Relaxed crystal structures

HfW2O8 (P213), relaxed in r2SCAN+rVV10:
{"group": "P2_13", "cell": {"a": 9.146}, "sites": [["Hf", "4a", 0.2516, 0.2516, 0.2516], ["W", "4a", 0.591, 0.591, 0.591], ["W", "4a", 0.8505, 0.8505, 0.8505], ["O", "4a", 0.4828, 0.4828, 0.4828], ["O", "4a", 0.7411, 0.7411, 0.7411], ["O", "12b", 0.038, 0.8066, 0.8177], ["O", "12b", 0.0443, 0.3024, 0.1882]]}

Na2W2O7 (Cmc21), relaxed in r2SCAN+rVV10:
{"group": "Cmc2_1", "cell": {"a": 3.794, "b": 26.411, "c": 5.421}, "sites": [["Na", "4a", 0, 0.0508, 0], ["Na", "4a", 0, 0.2136, 0.447], ["W", "4a", 0, 0.3398, 0.4766], ["W", "4a", 0, 0.4446, 1.0009], ["O", "4a", 0, 0.0476, 0.5208], ["O", "4a", 0, 0.1474, 1.0021], ["O", "4a", 0, 0.2882, 0.6847], ["O", "4a", 0, 0.3067, 0.1993], ["O", "4a", 0, 0.3902, 0.809], ["O", "4a", 0, 0.4105, 0.3061], ["O", "4a", 0, 0.4904, 0.7329]]}

Na4WO5 (P-1), relaxed in r2SCAN+rVV10:
{"group": "P-1", "cell": {"a": 5.609, "b": 5.622, "c": 8.38, "alpha": 101.27, "beta": 109.25, "gamma": 102.04}, "sites": [["Na", "1a", 0, 0, 0], ["Na", "1g", 0, 0.5, 0.5], ["Na", "2i", 0.1941, 0.486, 0.9046], ["Na", "2i", 0.1972, 0.0015, 0.3975], ["Na", "2i", 0.3769, 0.4908, 0.2937], ["W", "2i", 0.3976, 0.9977, 0.7925], ["O", "2i", 0.0634, 0.7792, 0.7584], ["O", "2i", 0.2398, 0.2124, 0.683], ["O", "2i", 0.2586, 0.786, 0.1563], ["O", "2i", 0.4072, 0.7795, 0.5975], ["O", "2i", 0.422, 0.1938, 0.0367]]}

La2W2O9 (P-1), relaxed in r2SCAN+rVV10:
{"group": "P-1", "cell": {"a": 7.032, "b": 7.229, "c": 7.274, "alpha": 70.18, "beta": 83.59, "gamma": 85.29}, "sites": [["La", "2i", 0.1248, 0.4185, 0.2698], ["La", "2i", 0.3427, 0.8484, 0.742], ["W", "2i", 0.2198, 0.9374, 0.2719], ["W", "2i", 0.3441, 0.3524, 0.7956], ["O", "2i", 0.0082, 0.0959, 0.2236], ["O", "2i", 0.1557, 0.7438, 0.4947], ["O", "2i", 0.1537, 0.3492, 0.65], ["O", "2i", 0.1824, 0.5247, 0.9046], ["O", "2i", 0.227, 0.8088, 0.0936], ["O", "2i", 0.3101, 0.0916, 0.4159], ["O", "2i", 0.3601, 0.19, 0.052], ["O", "2i", 0.4792, 0.4621, 0.2942], ["O", "2i", 0.4903, 0.1568, 0.716]]}

Sr2ZnWO6 (P21/c), relaxed in r2SCAN+rVV10:
{"group": "P2_1/c", "cell": {"a": 5.611, "b": 5.585, "c": 9.681, "beta": 125.37}, "sites": [["Sr", "4e", 0.2522, 0.0164, 0.7494], ["Zn", "2a", 0, 0, 0], ["W", "2d", 0.5, 0, 0.5], ["O", "4e", 0.207, 0.0058, 0.2604], ["O", "4e", 0.2667, 0.7182, 0.0275], ["O", "4e", 0.3116, 0.237, 0.0278]]}

Rb3NaW2O8 (P-3m1), relaxed in r2SCAN+rVV10:
{"group": "P-3m1", "cell": {"a": 6.072, "c": 7.842}, "sites": [["Rb", "1a", 0, 0, 0], ["Rb", "2d", "1/3", "2/3", 0.3465], ["Na", "1b", 0, 0, 0.5], ["W", "2d", "1/3", "2/3", 0.7806], ["O", "2d", "1/3", "2/3", 0.0064], ["O", "6i", 0.1755, 0.8245, 0.6971]]}

Rb2WO4 (C2/m), relaxed in r2SCAN+rVV10:
{"group": "C2/m", "cell": {"a": 12.781, "b": 6.176, "c": 7.708, "beta": 114.58}, "sites": [["Rb", "4i", 0.0071, 0, 0.2392], ["Rb", "4i", 0.3405, 0, 0.2571], ["W", "4i", 0.3301, 0, 0.779], ["O", "4i", 0.1808, 0, 0.6206], ["O", "4i", 0.4194, 0, 0.6525], ["O", "8j", 0.1409, 0.2651, 0.075]]}

K3NaW2O8 (C2/c), relaxed in r2SCAN+rVV10:
{"group": "C2/c", "cell": {"a": 10.253, "b": 5.989, "c": 15.072, "beta": 91.27}, "sites": [["K", "4e", 0, 0.0679, 0.25], ["K", "8f", 0.1733, 0.4692, 0.9171], ["Na", "4a", 0, 0, 0], ["W", "8f", 0.1627, 0.474, 0.6405], ["O", "8f", 0.067, 0.2281, 0.6257], ["O", "8f", 0.0812, 0.3074, 0.0813], ["O", "8f", 0.1824, 0.438, 0.2525], ["O", "8f", 0.1848, 0.06, 0.4125]]}
